Relaxed point defects in SbBiS3 (Pnma)

Each is one defect in a periodic cell, named by the atoms that it adds and removes. Nearby atoms may have rearranged, and its site needn't be the most stable one. Unless it was free, the lattice is the bulk crystal's, which may come from another functional.

One S vacancy (Bi12S35Sb12), relaxed in r2SCAN+rVV10:
59
Lattice="0 0 11.1352 11.502 0 0 11.502 11.7035 11.1352" pbc="T T T"
Sb 11.862 0.975 1.94
S 8.225 0.975 2.151
S 2.421 0.975 3.401
Sb 6.187 0.975 3.596
S 10.904 2.956 4.079
S 7.183 2.969 4.896
Bi 13.205 2.88 5.236
Bi 9.667 4.867 5.865
Bi 10.062 0.975 5.983
S 4.332 0.975 6.208
S 15.824 4.878 6.227
S 12.026 4.869 7.015
Sb 5.361 2.92 7.54
Sb 16.859 6.827 7.537
S 9.062 2.891 7.715
S 9.052 6.827 7.743
S 3.305 2.915 8.971
S 14.795 6.827 8.976
Sb 11.151 6.827 9.094
Sb 11.083 2.906 9.155
S 6.311 0.975 9.692
S 6.31 4.861 9.677
S 17.812 8.793 9.677
S 10.047 0.975 10.501
S 10.16 4.855 10.475
S 10.16 8.8 10.475
Bi 3.965 0.975 10.823
Bi 15.471 4.879 10.825
Bi 15.471 8.775 10.825
Bi 7.54 2.926 11.441
Bi 7.543 6.827 11.414
Bi 19.042 10.728 11.441
S 12.922 2.923 11.798
S 12.922 10.732 11.798
S 12.998 6.827 11.863
S 16.7 6.827 12.505
S 5.199 2.922 12.583
S 16.701 10.732 12.583
Sb 11.906 4.877 13.141
Sb 11.906 8.777 13.141
S 8.197 4.893 13.277
S 19.699 8.761 13.277
S 13.95 4.84 14.619
S 13.95 8.815 14.619
Sb 6.135 4.867 14.731
Sb 17.637 8.787 14.731
S 10.904 10.698 15.215
S 10.947 6.827 15.286
S 18.685 10.685 16.031
S 7.174 6.827 16.055
Bi 13.205 10.774 16.371
Bi 13.272 6.827 16.472
Bi 9.667 8.787 17
S 15.824 8.776 17.362
S 12.026 8.785 18.15
Sb 16.863 10.735 18.676
S 20.564 10.763 18.85
S 14.807 10.739 20.106
Sb 11.083 10.748 20.29
